Relaxed surfaces of YPd (Pm-3m)

Miller indices refer to the conventional cell with roughly a = 3.5 Å. A slab's termination, or an adsorbate's site, needn't be the most stable one. Unless it was free, the lattice is the bulk crystal's, which may come from another functional.

A (110) slab (6 Pd and 6 Y atoms), relaxed in r2SCAN:
12
Lattice="3.498 0 0 0 4.947 0 0 0 27.6674" pbc="T T F"
Y 0 2.473 7.593
Pd 1.749 0 7.897
Pd 1.749 2.473 9.964
Y 0 0 10.14
Y 0 2.473 12.566
Pd 1.749 0 12.679
Pd 1.749 2.473 14.988
Y 0 0 15.101
Y 0 2.473 17.528
Pd 1.749 0 17.704
Pd 1.749 2.473 19.771
Y 0 0 20.074

A (211) slab (22 Pd and 22 Y atoms), relaxed in r2SCAN:
44
Lattice="6.0588 0 0 0 9.8939 0 0 0 31.0087" pbc="T T F"
Y 4.402 9.877 7.738
Pd 1.368 9.887 8.075
Y 2.145 2.555 9.023
Y 2.134 7.313 9.005
Pd 5.159 2.215 9.31
Pd 5.144 7.646 9.307
Y 5.793 4.935 10.294
Pd 3.217 9.886 10.395
Pd 2.776 4.939 10.62
Y 0.185 9.876 10.657
Pd 1.022 2.582 11.817
Pd 1.011 7.268 11.792
Y 4.002 7.436 11.946
Y 4.029 2.443 11.953
Y 1.948 4.933 13.333
Pd 5.002 4.936 13.266
Y 2.042 0.004 13.404
Pd 5.023 0.026 13.481
Y 6.055 7.415 14.739
Pd 3.036 2.447 14.797
Y 0.009 2.481 14.815
Pd 3.015 7.436 14.826
Y 4.03 4.94 16.194
Pd 1.004 4.973 16.212
Pd 1.024 9.879 16.182
Y 4.043 0.005 16.27
Pd 5.074 7.395 17.528
Y 1.997 7.417 17.605
Y 2.091 2.487 17.676
Pd 5.096 2.484 17.743
Y 0.01 4.977 19.055
Y 0.037 9.878 19.063
Pd 3.028 0.152 19.216
Pd 3.017 4.839 19.192
Pd 1.263 2.482 20.388
Y 3.854 7.438 20.352
Pd 0.822 7.428 20.614
Y 4.305 2.485 20.715
Pd 4.939 5.206 21.699
Pd 4.954 9.669 21.701
Y 1.905 0.107 22.004
Y 1.894 4.865 21.986
Pd 2.671 7.428 22.933
Y 5.696 7.438 23.27

A (221) slab (26 Pd and 26 Y atoms), relaxed in r2SCAN:
52
Lattice="7.8218 0 0 -3.1287 9.3862 0 0 0 30.4581" pbc="T T F"
Pd 1.011 0.35 8.053
Y 1.407 3.146 8.316
Y -0.148 7.707 8.316
Pd 3.737 1.251 9.028
Pd 2.19 5.937 9.043
Y 3.196 8.872 9.199
Y 4.762 4.199 9.269
Pd -0.746 2.382 10.085
Pd -2.3 7.024 10.101
Y 1.57 0.526 10.695
Y 0.003 5.21 10.716
Pd 2.457 3.427 10.975
Pd 0.852 8.101 10.98
Y 4.714 1.558 11.661
Y 3.147 6.271 11.692
Pd 5.402 4.403 12.221
Pd 3.848 9.104 12.188
Y -0.017 2.593 12.925
Y -1.573 7.303 12.931
Pd 2.384 0.795 13.587
Pd 0.802 5.475 13.57
Y 3.132 3.65 14.018
Y 1.571 8.344 14.02
Pd 5.46 1.814 14.648
Pd 3.9 6.516 14.661
Y 0 0 15.229
Y -1.564 4.693 15.229
Pd 0.794 2.87 15.797
Pd -0.767 7.572 15.81
Y 3.122 1.042 16.438
Y 1.562 5.736 16.44
Pd 3.891 3.911 16.888
Pd 2.309 8.591 16.871
Y 6.266 2.083 17.527
Y 4.71 6.793 17.533
Pd -0.708 4.983 18.237
Pd 0.846 0.282 18.27
Y 1.546 3.115 18.766
Y -0.021 7.828 18.797
Pd 3.841 1.285 19.478
Pd 2.236 5.959 19.483
Y 4.69 4.176 19.742
Y 3.123 8.86 19.763
Pd 6.993 2.362 20.357
Pd 5.44 7.004 20.373
Y -0.069 5.187 21.189
Y 1.497 0.514 21.259
Pd 2.503 3.449 21.416
Pd 0.956 8.136 21.43
Y 4.841 1.68 22.142
Y 3.286 6.24 22.142
Pd 3.682 9.036 22.405

A (111) slab (16 Pd and 16 Y atoms), relaxed in r2SCAN:
32
Lattice="4.947 0 0 0 8.5684 0 0 0 31.4567" pbc="T T F"
Pd 0 0.027 8.104
Y 2.473 7.175 8.6
Y 0 2.837 8.677
Pd 2.473 1.471 9.722
Pd 0 5.69 9.761
Y 2.473 4.3 10.701
Y 0 8.563 10.759
Pd 0 2.875 11.6
Pd 2.473 7.134 11.555
Y 2.473 1.444 12.683
Y 0 5.708 12.695
Pd 2.473 4.28 13.714
Pd 0 0.008 13.782
Y 0 2.856 14.719
Y 2.473 7.145 14.694
Pd 2.473 1.424 15.724
Pd 0 5.716 15.733
Y 2.473 4.285 16.738
Y 0 8.564 16.763
Pd 0 2.86 17.743
Pd 2.473 7.132 17.675
Y 2.473 1.432 18.762
Y 0 5.697 18.774
Pd 0 0.006 19.902
Pd 2.473 4.266 19.857
Y 2.473 7.146 20.698
Y 0 2.84 20.756
Pd 2.473 1.45 21.695
Pd 0 5.669 21.735
Y 2.473 4.303 22.78
Y 0 8.534 22.857
Pd 2.473 7.113 23.353
